Relaxed structures: Fm-3m Cu(111) on Pnma YCuS2(001)

18 cells of Cu(111) on 2 of YCuS2(001), with [10-1] along [010]; the film is strained by +3.8% and +2.2% in the plane and −1.9% along its normal. The learned potential PET-MAD placed the film on the substrate, for up to three pairs of terminations. DFT then relaxed up to 6 Å on each side of the interface, with the rest of the substrate held and the rest of the film rigid, and the same atoms of each slab alone.

The interface (Cu132S48Y24), relaxed in r2SCAN+rVV10:
204
Lattice="7.8602 0 0 0 13.3977 0 0 0 44.8" pbc="T T F"
Cu 2.939 6.168 6.771
Cu 6.869 6.168 6.771
S 2.943 3.986 7.068
S 6.873 3.986 7.068
S 0.977 7.311 7.161
S 4.907 7.311 7.161
Y 0.978 4.747 8.582
Y 4.908 4.747 8.582
Y 2.943 8.264 8.844
Y 6.873 8.264 8.844
Cu 0.983 0.521 9.91
Cu 4.913 0.521 9.91
S 0.977 9.412 10.204
S 4.907 9.412 10.204
S 2.945 6.092 10.301
S 6.875 6.092 10.301
S 2.948 12.848 10.284
S 6.878 12.848 10.284
S 0.981 2.71 10.353
S 4.911 2.71 10.353
Cu 0.977 7.266 11.095
Cu 4.907 7.266 11.095
Y 0.982 11.582 11.829
Y 4.912 11.582 11.829
Y 2.946 1.8 11.917
Y 6.876 1.8 11.917
Cu 2.948 6.092 12.641
Cu 6.878 6.092 12.641
S 0.983 0.514 13.414
S 4.913 0.514 13.414
S 0.983 7.213 13.439
S 4.913 7.213 13.439
S 2.948 10.664 13.36
S 6.878 10.664 13.36
S 2.948 3.965 13.492
S 6.878 3.965 13.492
Cu 2.948 12.78 14.218
Cu 6.878 12.78 14.218
Y 0.983 4.905 15.012
Y 4.913 4.905 15.012
Y 2.948 8.492 14.956
Y 6.878 8.492 14.956
Cu 0.983 0.618 15.75
Cu 4.913 0.618 15.75
S 2.948 6.185 16.528
S 6.878 6.185 16.528
S 0.983 9.433 16.475
S 4.913 9.433 16.475
S 0.983 2.734 16.607
S 4.913 2.734 16.607
S 2.948 12.884 16.554
S 6.878 12.884 16.554
Cu 0.983 7.317 17.332
Cu 4.913 7.317 17.332
Y 2.948 1.793 18.126
Y 6.878 1.793 18.126
Y 0.983 11.604 18.07
Y 4.913 11.604 18.07
Cu 2.948 6.081 18.864
Cu 6.878 6.081 18.864
S 0.983 0.514 19.643
S 4.913 0.514 19.643
S 2.948 10.664 19.59
S 6.878 10.664 19.59
S 2.948 3.965 19.721
S 6.878 3.965 19.721
S 0.983 7.213 19.668
S 4.913 7.213 19.668
Cu 2.947 12.793 20.444
Cu 6.878 12.795 20.43
Y 0.983 4.914 21.238
Y 4.912 4.914 21.239
Y 2.947 8.481 21.177
Y 6.878 8.476 21.167
Cu 0.987 0.611 21.988
Cu 4.908 0.611 21.988
S 0.974 9.389 22.721
S 4.921 9.389 22.721
S 2.947 6.162 22.816
S 6.877 6.157 22.816
S 2.947 12.882 22.787
S 6.877 12.885 22.763
S 0.988 2.754 22.866
S 4.907 2.754 22.866
Cu 0.981 7.195 23.22
Cu 4.914 7.195 23.22
Y 2.947 1.748 24.33
Y 6.878 1.751 24.309
Y 0.968 11.52 24.315
Y 4.927 11.519 24.315
S 1.001 0.498 25.727
S 4.893 0.497 25.725
S 2.947 10.535 25.815
S 6.877 10.625 26
Cu 6.877 12.928 26.267
Cu 2.945 12.743 26.36
Cu 0.347 0.729 28.033
Cu 5.534 0.726 28.032
Cu 1.649 2.999 28.032
Cu 4.229 2.999 28.033
Cu 6.869 2.973 28.026
Cu 0.314 5.149 28.03
Cu 5.563 5.149 28.03
Cu 2.939 5.162 28.029
Cu 1.624 7.338 28.043
Cu 4.254 7.338 28.043
Cu 6.869 7.327 28.046
Cu 0.319 9.53 28.007
Cu 5.559 9.529 28.01
Cu 2.939 9.582 27.951
Cu 2.94 0.823 28.23
Cu 6.869 11.687 28.237
Cu 1.625 11.832 28.218
Cu 4.255 11.829 28.219
Cu 0.325 2.228 30.026
Cu 5.553 2.227 30.026
Cu 1.622 4.475 30.049
Cu 4.256 4.475 30.049
Cu 6.869 4.451 30.041
Cu 0.319 6.672 30.035
Cu 2.939 6.67 30.037
Cu 5.559 6.673 30.035
Cu 1.639 8.909 29.99
Cu 4.238 8.908 29.991
Cu 6.87 8.901 30.027
Cu 6.87 13.382 30.009
Cu 2.939 2.294 30.09
Cu 0.337 11.084 30.133
Cu 2.939 11.098 30.12
Cu 5.542 11.083 30.134
Cu 1.615 13.394 30.103
Cu 4.264 13.393 30.102
Cu 6.869 1.505 32.046
Cu 0.329 8.207 32.044
Cu 2.939 8.209 32.035
Cu 5.549 8.207 32.044
Cu 1.632 1.517 32.067
Cu 4.246 1.517 32.067
Cu 0.314 3.74 32.054
Cu 5.563 3.74 32.054
Cu 2.939 3.764 32.072
Cu 1.624 5.986 32.064
Cu 4.254 5.987 32.063
Cu 6.869 5.981 32.057
Cu 1.637 10.42 32.094
Cu 4.241 10.42 32.094
Cu 6.87 10.418 32.092
Cu 0.301 12.674 32.069
Cu 2.939 12.671 32.081
Cu 5.577 12.674 32.069
Cu 0.319 0.791 34.069
Cu 2.939 0.791 34.069
Cu 5.559 0.791 34.069
Cu 1.629 3.023 34.069
Cu 4.249 3.023 34.069
Cu 6.869 3.023 34.069
Cu 0.319 5.256 34.069
Cu 2.939 5.256 34.069
Cu 5.559 5.256 34.069
Cu 1.629 7.489 34.069
Cu 4.249 7.489 34.069
Cu 6.869 7.489 34.069
Cu 0.319 9.722 34.069
Cu 2.939 9.722 34.069
Cu 5.559 9.722 34.069
Cu 1.629 11.955 34.069
Cu 4.249 11.955 34.069
Cu 6.869 11.955 34.069
Cu 1.627 0.064 36.065
Cu 4.247 0.064 36.065
Cu 6.867 0.064 36.065
Cu 0.317 2.297 36.065
Cu 2.937 2.297 36.065
Cu 5.557 2.297 36.065
Cu 1.627 4.53 36.065
Cu 4.247 4.53 36.065
Cu 6.867 4.53 36.065
Cu 0.317 6.763 36.065
Cu 2.937 6.763 36.065
Cu 5.557 6.763 36.065
Cu 1.627 8.996 36.065
Cu 4.247 8.996 36.065
Cu 6.867 8.996 36.065
Cu 0.317 11.229 36.065
Cu 2.937 11.229 36.065
Cu 5.557 11.229 36.065
Cu 1.628 1.563 38.046
Cu 4.248 1.563 38.046
Cu 6.868 1.563 38.046
Cu 0.318 3.796 38.046
Cu 2.938 3.796 38.046
Cu 5.558 3.796 38.046
Cu 1.628 6.029 38.046
Cu 4.248 6.029 38.046
Cu 6.868 6.029 38.046
Cu 0.318 8.262 38.046
Cu 2.938 8.262 38.046
Cu 5.558 8.262 38.046
Cu 1.628 10.495 38.046
Cu 4.248 10.495 38.046
Cu 6.868 10.495 38.046
Cu 0.318 12.728 38.046
Cu 2.938 12.728 38.046
Cu 5.558 12.728 38.046

The strained slab of Fm-3m Cu(111) alone (Cu108), relaxed in r2SCAN+rVV10:
108
Lattice="7.8602 0 0 0 13.3977 0 0 0 23.04" pbc="T T F"
Cu 0.318 0.716 6.536
Cu 2.938 0.717 6.536
Cu 5.559 0.716 6.536
Cu 1.628 2.949 6.537
Cu 4.248 2.95 6.536
Cu 6.868 2.95 6.537
Cu 0.318 5.183 6.537
Cu 2.938 5.182 6.537
Cu 5.559 5.182 6.537
Cu 1.629 7.415 6.537
Cu 4.248 7.415 6.537
Cu 6.868 7.416 6.536
Cu 0.319 9.648 6.536
Cu 2.938 9.649 6.536
Cu 5.558 9.648 6.536
Cu 1.628 11.881 6.536
Cu 4.249 11.881 6.536
Cu 6.868 11.88 6.536
Cu 0.318 2.223 8.513
Cu 2.938 2.224 8.513
Cu 5.558 2.224 8.513
Cu 1.627 4.457 8.513
Cu 4.248 4.457 8.513
Cu 6.868 4.457 8.514
Cu 0.318 6.691 8.513
Cu 2.938 6.69 8.514
Cu 5.558 6.691 8.513
Cu 1.628 8.923 8.513
Cu 4.248 8.923 8.513
Cu 6.868 8.924 8.513
Cu 0.319 11.156 8.513
Cu 2.938 11.156 8.513
Cu 5.557 11.156 8.513
Cu 1.628 13.389 8.513
Cu 4.248 13.389 8.513
Cu 6.868 13.388 8.513
Cu 1.628 1.509 10.519
Cu 4.247 1.508 10.519
Cu 6.867 1.509 10.519
Cu 0.317 3.741 10.519
Cu 2.938 3.742 10.519
Cu 5.558 3.741 10.519
Cu 1.627 5.974 10.519
Cu 4.248 5.975 10.519
Cu 6.868 5.975 10.519
Cu 0.317 8.208 10.519
Cu 2.937 8.207 10.519
Cu 5.558 8.208 10.519
Cu 1.628 10.441 10.519
Cu 4.247 10.441 10.519
Cu 6.868 10.441 10.519
Cu 0.317 12.674 10.519
Cu 2.937 12.674 10.519
Cu 5.558 12.674 10.519
Cu 0.317 0.786 12.519
Cu 2.937 0.786 12.519
Cu 5.557 0.786 12.519
Cu 1.627 3.019 12.519
Cu 4.247 3.019 12.519
Cu 6.867 3.019 12.519
Cu 0.317 5.252 12.519
Cu 2.937 5.252 12.519
Cu 5.557 5.252 12.519
Cu 1.627 7.485 12.519
Cu 4.247 7.485 12.519
Cu 6.867 7.485 12.519
Cu 0.317 9.718 12.519
Cu 2.937 9.718 12.519
Cu 5.557 9.718 12.519
Cu 1.627 11.95 12.519
Cu 4.247 11.95 12.519
Cu 6.867 11.95 12.519
Cu 1.625 0.059 14.515
Cu 4.245 0.059 14.515
Cu 6.865 0.059 14.515
Cu 0.315 2.292 14.515
Cu 2.935 2.292 14.515
Cu 5.555 2.292 14.515
Cu 1.625 4.525 14.515
Cu 4.245 4.525 14.515
Cu 6.865 4.525 14.515
Cu 0.315 6.758 14.515
Cu 2.935 6.758 14.515
Cu 5.555 6.758 14.515
Cu 1.625 8.991 14.515
Cu 4.245 8.991 14.515
Cu 6.865 8.991 14.515
Cu 0.315 11.224 14.515
Cu 2.935 11.224 14.515
Cu 5.555 11.224 14.515
Cu 1.626 1.559 16.497
Cu 4.246 1.559 16.497
Cu 6.866 1.559 16.497
Cu 0.316 3.791 16.497
Cu 2.936 3.791 16.497
Cu 5.556 3.791 16.497
Cu 1.626 6.024 16.497
Cu 4.246 6.024 16.497
Cu 6.866 6.024 16.497
Cu 0.316 8.257 16.497
Cu 2.936 8.257 16.497
Cu 5.556 8.257 16.497
Cu 1.626 10.49 16.497
Cu 4.246 10.49 16.497
Cu 6.866 10.49 16.497
Cu 0.316 12.723 16.497
Cu 2.936 12.723 16.497
Cu 5.556 12.723 16.497
